Crystal record: Ca4Pd3PtZn2 (C2)

This crystal was modelled from Ca2Pd2Zn (Immm; itself a constructed crystal) by replacing 25% of the Pd by Ag in an ordered pattern, then replacing Ag by Pt.

Method
The DFT code relaxed the cell in r2SCAN, with the DFT code's soft PAW datasets, plane waves to 500 eV, Gaussian smearing of 0.1 eV. A copy was also relaxed with the hybrid HSE06, PBEsol and the machine-learned potential PET-OMat-S.

Computing times, on virtual CPUs of a shared AMD EPYC server
Method | k-points | One run
r2SCAN | 7×7×7 | 4.2 min on 1 CPU
PBEsol | 7×7×7 | 2.3 min on 1 CPU
r2SCAN+rVV10 | 7×7×7 | 79 s on 2 CPUs
HSE06 | 7×7×7 | 98 s on 12 CPUs
PET-OMat-S | n/a | under 1 s on 1 CPU
One run is the wall time to compute the 10-atom cell from scratch, at fixed geometry with those k-points, plus any analysis of its bands, orbitals and charges, which differs between methods.

HSE06 tends to make a metal's bands too wide and its moments too large, so a GGA is often nearer to measurement. The density of states is a broadened average over interpolated bands, and can be 20% or more from the value at the Fermi level itself.

Structure
The crystal is monoclinic (C2). Its primitive cell in POSCAR format:
Ca4Pd3PtZn2
1.0
-2.866 2.1148 4.3485
-2.866 -2.1148 -4.3485
2.866 -6.3502 4.3513
Ca Zn Pt Pd
4 2 1 3
Direct
0.6979 0.1519 0.8507
0.7001 0.6525 0.3472
0.3052 0.3528 0.6528
0.3012 0.8472 0.1493
0.9971 0.7493 0.7503
0.999 0.2468 0.2497
0.7436 0.7436 0
0.744 0.244 0.5
0.2583 0.2583 0
0.2536 0.7536 0.5

Properties
Property | r2SCAN | HSE06 | PBEsol | PET-OMat-S
Formation energy (eV/atom) | −0.769 | −0.815 | −0.710 | −0.742
Volume per atom (Å³) | 21.10 | 21.59 | 20.60 | 21.75
Bulk modulus (GPa) | 73 | n/a | 75 | 62
Density of states at E_F (states/eV per atom) | 0.38 | 0.32 | 0.40 | n/a
Shear modulus (GPa) | 30 | n/a | 31 | 26
Debye temperature from elasticity (K) | 263 | n/a | 266 | 246
Highest phonon at Γ (cm⁻¹) | n/a | n/a | 226 | 210

It has no band gap in r2SCAN. It has none in HSE06 either.

Stability
At 0 K, PBEsol finds no imaginary vibration at the zone centre.